Relaxed point defects in Li2Te (Fm-3m)

Each is one defect in a periodic cell, named by the atoms that it adds and removes. Nearby atoms may have rearranged, and its site needn't be the most stable one. Unless it was free, the lattice is the bulk crystal's, which may come from another functional.

Sb in place of one Te atom (Li32SbTe15, charge +1, atomic moments summing to 0.9 μB), relaxed in r2SCAN+rVV10:
48
Lattice="-6.4808 6.4808 -6.4808 6.4808 6.4808 -6.4808 -6.4808 -6.4808 -6.4808" pbc="T T T"
Li -8.07 1.637 -14.597
Li -11.171 1.669 -14.616
Li -4.87 4.886 -14.588
Li -1.605 4.858 -14.561
Li -4.872 8.075 -14.59
Li -1.608 8.105 -14.56
Te -3.276 3.249 -12.966
Te -9.675 3.257 -12.965
Li -1.607 4.86 -11.368
Li -1.611 8.103 -11.37
Li -11.171 -1.651 -11.298
Li -11.178 1.643 -11.322
Li -8.071 1.635 -11.33
Li -4.891 1.633 -11.333
Li -1.793 1.68 -11.288
Li -4.874 4.884 -11.344
Li -4.874 8.077 -11.342
Te 0.002 3.173 -9.794
Te 0.001 9.79 -9.796
Te -9.676 0.001 -9.708
Te -3.275 0 -9.719
Te -6.481 3.309 -9.658
Te -3.205 6.481 -9.732
Te 3.197 6.479 -9.74
Li -4.687 4.801 -8.162
Li 4.692 8.131 -8.151
Li -4.87 -1.622 -8.08
Li -1.605 -1.596 -8.108
Li -4.874 1.621 -8.082
Li -1.605 1.597 -8.106
Li -1.589 4.848 -8.116
Li 1.591 4.846 -8.119
Li 4.699 4.838 -8.127
Li 1.59 8.112 -8.121
Te -6.48 0.001 -6.482
Te 0 -0.001 -6.482
Te -3.204 3.232 -6.484
Te 3.196 3.224 -6.488
Te 0 6.481 -6.483
Li -4.87 -1.624 -4.89
Li -1.609 -1.594 -4.859
Li -4.873 1.622 -4.889
Li -1.61 1.594 -4.861
Li 1.59 4.843 -4.853
Li -1.589 4.848 -4.847
Li 4.691 4.81 -4.833
Te 0 3.169 -3.174
Sb 0.001 0 -0.002

Sb in place of one Te atom (Li32SbTe15, charge +3), relaxed in r2SCAN+rVV10:
48
Lattice="-6.4808 6.4808 -6.4808 6.4808 6.4808 -6.4808 -6.4808 -6.4808 -6.4808" pbc="T T T"
Te -3.381 6.481 -16.326
Li -4.913 4.915 -14.561
Li -1.703 5.036 -14.648
Li -1.704 7.926 -14.649
Li -8.199 1.674 -14.504
Li -4.753 1.674 -14.511
Te -3.269 3.386 -12.899
Te -0.022 6.481 -12.926
Te -3.27 9.576 -12.901
Li -8.124 1.515 -11.451
Li -4.839 1.514 -11.451
Li 1.48 4.783 -11.458
Li 1.484 8.174 -11.452
Li -1.539 4.807 -11.417
Li -1.535 8.158 -11.421
Li -7.965 4.801 -11.279
Li -5.007 4.798 -11.293
Li -1.761 1.859 -11.211
Li -1.765 11.099 -11.206
Te -6.481 -2.907 -9.82
Te -3.112 0 -9.83
Te -6.481 2.908 -9.82
Te -0.009 3.32 -9.695
Te -0.005 9.642 -9.693
Te -4.013 6.48 -9.208
Li -4.8 -1.44 -8.157
Li -4.8 1.441 -8.158
Li -7.994 -4.195 -8.076
Li -4.921 -4.197 -8.117
Li -1.575 -1.565 -8.076
Li -1.577 1.566 -8.075
Li 1.566 1.567 -8.082
Li -7.994 4.195 -8.075
Li -4.925 4.198 -8.114
Li -1.721 4.807 -8.021
Li 1.727 4.806 -8.033
Sb -6.455 6.48 -7.53
Te 0.002 6.481 -6.668
Te -3.215 -3.091 -6.416
Te -0.003 0 -6.435
Te -3.218 3.091 -6.416
Li -1.645 4.964 -4.969
Li 1.641 4.966 -4.972
Li -1.482 1.68 -4.797
Li 1.476 1.684 -4.812
Li -4.742 -4.627 -4.747
Li -4.745 4.629 -4.75
Te -2.41 0 -2.683

Sb in place of one Te atom (Li72SbTe35, charge -1), relaxed in r2SCAN+rVV10:
108
Lattice="0 -6.4808 12.9616 12.9616 0 6.4808 -6.4808 12.9616 0" pbc="T T T"
Li 1.561 1.565 1.561
Li -1.624 4.839 1.62
Li -1.621 8.097 1.612
Li -4.919 11.397 1.562
Te -3.243 6.48 3.243
Te 3.239 6.481 3.239
Te -0.001 9.717 3.238
Te 3.258 0.001 3.257
Te -0.002 3.26 3.256
Li 1.62 -1.622 4.836
Li -1.625 1.623 4.835
Li 1.619 1.623 4.833
Li 4.864 1.612 4.858
Li 8.121 1.623 4.856
Li -1.617 4.86 4.859
Li 1.612 4.862 4.856
Li 4.86 4.866 4.857
Li -4.869 8.1 4.863
Li -1.622 8.101 4.858
Li 1.62 8.101 4.863
Li 4.855 8.124 4.857
Li -1.617 11.349 4.859
Li 1.64 11.339 4.857
Te -0.001 0.007 6.465
Te 6.493 0.001 6.486
Sb 12.958 0 6.478
Te 3.242 3.242 6.48
Te 9.699 3.26 6.479
Te -0.002 6.481 6.48
Te 6.471 6.494 6.479
Te -3.238 9.722 6.479
Te 3.217 9.703 6.479
Li 11.395 1.566 8.044
Li 4.913 11.396 8.043
Li 1.612 -1.62 8.093
Li 4.864 -1.623 8.097
Li 8.123 -1.622 8.103
Li -1.624 1.619 8.093
Li 1.617 1.618 8.093
Li 4.865 1.619 8.097
Li 8.124 1.62 8.101
Li -1.625 4.866 8.097
Li 1.617 4.863 8.098
Li 4.86 4.866 8.097
Li 8.1 4.867 8.092
Li -4.861 8.101 8.119
Li -1.622 8.097 8.101
Li 1.616 8.103 8.094
Li 4.856 8.126 8.1
Li 8.1 8.122 8.101
Te -0.001 -3.221 9.699
Te 6.479 -3.24 9.72
Te 3.241 0.002 9.715
Te 9.703 0 9.737
Te -0.001 3.237 9.717
Te 6.477 3.244 9.721
Te -3.226 6.481 9.7
Te 3.236 6.479 9.723
Te 6.477 9.702 9.739
Li -1.624 -1.641 11.337
Li 1.62 -1.646 11.338
Li 4.861 -1.622 11.345
Li 8.099 -1.616 11.337
Li 11.337 -1.62 11.318
Li -1.624 1.613 11.346
Li 1.616 1.615 11.34
Li 4.86 1.618 11.34
Li 8.102 1.615 11.341
Li -1.648 4.86 11.337
Li 1.611 4.861 11.341
Li 4.859 4.862 11.345
Li 8.101 4.861 11.344
Li -1.647 8.102 11.335
Li 1.612 8.103 11.341
Li 4.865 8.101 11.345
Li 1.562 -4.916 11.394
Li -4.92 4.915 11.393
Te 3.257 -3.222 12.959
Te 9.715 -3.241 12.959
Te 0.005 -0.013 12.959
Te 6.479 0.001 12.96
Te -3.225 3.221 12.958
Te 3.235 3.238 12.958
Te 9.72 3.24 12.96
Te -0.017 6.479 12.952
Te 6.477 6.473 12.972
Li 4.836 -4.858 14.58
Li 8.093 -4.868 14.578
Li 1.622 -1.643 14.581
Li 4.856 -1.621 14.575
Li 8.099 -1.62 14.58
Li 11.345 -1.62 14.574
Li 1.616 1.614 14.581
Li 4.864 1.619 14.583
Li 8.094 1.621 14.579
Li -1.645 4.857 14.581
Li 1.612 4.868 14.58
Li 4.857 4.857 14.604
Li 8.101 4.857 14.603
Li 4.856 8.103 14.601
Te 6.477 -3.236 16.201
Te 9.72 0 16.195
Te 6.478 3.221 16.182
Te 3.219 6.48 16.18
Li 8.097 -1.616 17.826
Li 8.099 1.642 17.818
Li 11.394 -4.916 17.875
Li 4.914 4.915 17.876

Sb in place of one Te atom (Li72SbTe35, atomic moments summing to 0.4 μB), relaxed in r2SCAN+rVV10:
108
Lattice="0 -6.4808 12.9616 12.9616 0 6.4808 -6.4808 12.9616 0" pbc="T T T"
Sb 0 0 0
Li -1.619 4.836 1.615
Li -1.621 8.1 1.613
Li 1.689 1.556 1.659
Li -4.823 11.403 1.676
Te 0.004 3.206 3.222
Te -3.238 6.477 3.229
Te 3.241 6.481 3.241
Te 0.001 9.711 3.237
Te 3.289 -0.001 3.29
Li -1.615 4.849 4.846
Li 1.624 4.847 4.849
Li -4.859 8.108 4.85
Li 1.625 -1.617 4.874
Li -1.623 1.61 4.875
Li 1.627 1.612 4.876
Li 4.877 1.635 4.881
Li 8.092 1.616 4.857
Li 4.864 4.873 4.866
Li -1.621 8.092 4.853
Li 1.628 8.105 4.856
Li 4.86 8.121 4.865
Li -1.602 11.329 4.878
Li 1.604 11.346 4.854
Te 0.002 -0.005 6.497
Te 6.481 0.002 6.493
Te -3.24 3.24 6.481
Te 3.243 3.244 6.486
Te 9.726 3.214 6.482
Te 0.018 6.476 6.458
Te 6.485 6.495 6.482
Te -3.237 9.718 6.478
Te 3.242 9.744 6.478
Li 1.619 -1.632 8.11
Li 4.856 -1.622 8.106
Li 8.091 -1.614 8.111
Li -1.621 1.617 8.109
Li 1.624 1.617 8.108
Li 4.854 1.62 8.109
Li 8.087 1.617 8.111
Li -1.596 4.85 8.08
Li 1.626 4.864 8.101
Li 4.864 4.872 8.099
Li 8.102 4.861 8.094
Li -4.855 8.096 8.089
Li -1.597 8.106 8.078
Li 1.625 8.106 8.096
Li 4.865 8.127 8.1
Li 8.102 8.123 8.1
Li 4.821 11.401 8.146
Li 11.275 1.561 8.154
Te -0.002 -3.26 9.723
Te 6.481 -3.241 9.722
Te 3.238 -0.01 9.729
Te 0.005 3.236 9.725
Te 6.476 3.246 9.72
Te -3.191 6.479 9.67
Te 3.244 6.491 9.716
Te 6.484 9.74 9.721
Te 9.673 0.002 9.774
Li 1.661 -4.92 11.298
Li -1.62 -1.642 11.344
Li 1.617 -1.646 11.345
Li 4.857 -1.626 11.349
Li -1.619 1.62 11.35
Li 1.618 1.609 11.346
Li 4.856 1.617 11.343
Li -4.793 4.919 11.291
Li -1.605 4.864 11.333
Li 1.628 4.86 11.335
Li 4.858 4.864 11.337
Li 8.103 4.864 11.335
Li -1.61 8.095 11.333
Li 1.626 8.103 11.338
Li 4.864 8.113 11.335
Li 8.079 -1.626 11.366
Li 11.337 -1.616 11.355
Li 8.078 1.631 11.364
Te 6.481 6.487 12.948
Te 3.241 -3.264 12.966
Te 9.719 -3.237 12.966
Te -0.003 -0.014 12.962
Te 6.464 0.005 12.986
Te 3.24 3.236 12.959
Te -3.243 3.267 12.962
Te 0.001 6.479 12.951
Li 4.879 -4.865 14.59
Li 8.084 -4.849 14.566
Li 1.622 -1.641 14.58
Li 4.854 -1.625 14.588
Li 8.103 -1.612 14.591
Li 11.341 -1.627 14.594
Li 1.619 1.608 14.578
Li 4.859 1.634 14.595
Li 8.097 1.631 14.598
Li 1.605 4.846 14.563
Li -1.609 4.864 14.587
Li 4.856 4.868 14.568
Li 8.105 4.871 14.569
Li 4.857 8.098 14.57
Te 6.484 -3.229 16.208
Te 9.72 0.004 16.215
Te 6.478 3.275 16.222
Te 3.194 6.481 16.154
Li 11.305 -4.922 17.768
Li 8.104 -1.619 17.832
Li 8.101 1.644 17.83
Li 4.794 4.925 17.786

Sb in place of one Te atom (Li72SbTe35, charge +2, atomic moments summing to 0.4 μB), relaxed in r2SCAN+rVV10:
108
Lattice="0 -6.4808 12.9616 12.9616 0 6.4808 -6.4808 12.9616 0" pbc="T T T"
Li -1.624 4.968 1.639
Li -1.631 8.124 1.643
Li 1.761 1.841 1.767
Li -4.732 11.125 1.778
Te 3.18 0 3.191
Te -0.03 3.251 3.196
Te 3.222 6.42 3.216
Te -3.253 6.522 3.267
Te 0.023 9.758 3.258
Li -1.623 1.624 4.838
Li 1.567 8.01 4.846
Li 1.583 -1.622 4.881
Li 1.586 1.633 4.871
Li 4.847 1.604 4.854
Li 1.601 4.844 4.872
Li 4.843 4.807 4.861
Li -1.654 4.866 4.863
Li 4.836 7.886 4.851
Li -4.864 8.107 4.884
Li -1.632 8.111 4.885
Li -1.63 11.354 4.858
Li 8.138 1.686 4.962
Li 1.653 11.272 4.965
Te -0.014 0.028 6.448
Te 6.502 0.003 6.451
Te 3.229 3.22 6.461
Te 9.657 3.414 6.529
Te -0.051 6.448 6.486
Te 6.46 6.438 6.487
Te 3.154 9.535 6.525
Te -3.242 9.749 6.473
Li 1.677 -1.513 8.043
Li 8.064 -1.653 8.091
Li 4.866 -1.608 8.097
Li -1.616 1.647 8.079
Li 1.607 1.637 8.097
Li 4.871 1.635 8.089
Li 8.07 1.642 8.099
Li 11.211 1.803 8.099
Li -1.66 4.849 8.103
Li 1.607 4.843 8.086
Li 4.836 4.818 8.104
Li 1.548 7.998 8.147
Li 4.847 8.001 8.119
Li 8.075 8.047 8.093
Li -4.859 8.136 8.08
Li -1.654 8.103 8.102
Li 4.732 11.147 8.087
Li 8.05 4.922 8.175
Te 0.056 -3.052 9.649
Te 9.76 -0.013 9.626
Te 3.261 0.048 9.712
Te 6.481 3.246 9.732
Te -0.019 3.262 9.721
Te 3.236 6.441 9.734
Te -0.017 9.698 9.719
Te 6.448 9.706 9.699
Te -3.329 6.482 9.771
Li 1.604 -4.674 11.218
Li -4.874 4.676 11.213
Li 4.861 -1.608 11.299
Li 8.108 -1.642 11.304
Li 11.352 -1.608 11.325
Li 1.641 -1.504 11.336
Li -1.617 -1.406 11.336
Li 4.878 1.63 11.332
Li 8.109 1.618 11.305
Li -1.625 1.656 11.311
Li 1.628 1.664 11.33
Li 1.632 4.848 11.308
Li -1.637 4.865 11.335
Li -1.637 8.106 11.335
Li 1.638 8.093 11.297
Li 4.845 8.059 11.347
Li 4.868 4.863 11.351
Li 8.094 4.864 11.352
Te 3.209 -3.238 12.937
Te 6.492 -0.041 12.912
Te 9.713 3.231 12.934
Te 9.745 -3.263 12.973
Te 0.002 0.077 12.97
Te -3.28 3.249 12.951
Te 3.265 3.267 13.005
Te 0.015 6.48 12.972
Te 6.47 6.488 12.999
Li 7.935 -4.671 14.387
Li 1.446 4.672 14.405
Li 11.327 -1.545 14.535
Li 4.846 1.531 14.534
Li 8.137 1.556 14.493
Li 4.844 -4.865 14.566
Li 1.587 -1.578 14.551
Li 4.877 -1.634 14.559
Li 8.109 -1.599 14.568
Li 1.64 1.613 14.599
Li 4.966 4.794 14.62
Li 8.1 4.83 14.553
Li -1.636 4.865 14.575
Li 4.97 8.178 14.617
Te 6.518 3.062 16.131
Te 6.507 -3.285 16.199
Te 9.717 0.022 16.172
Te 3.831 6.482 16.792
Li 11.35 -4.172 17.817
Li 8.072 -1.572 17.783
Li 8.098 1.537 17.832
Li 4.852 4.173 17.828
Sb 5.858 6.485 18.822
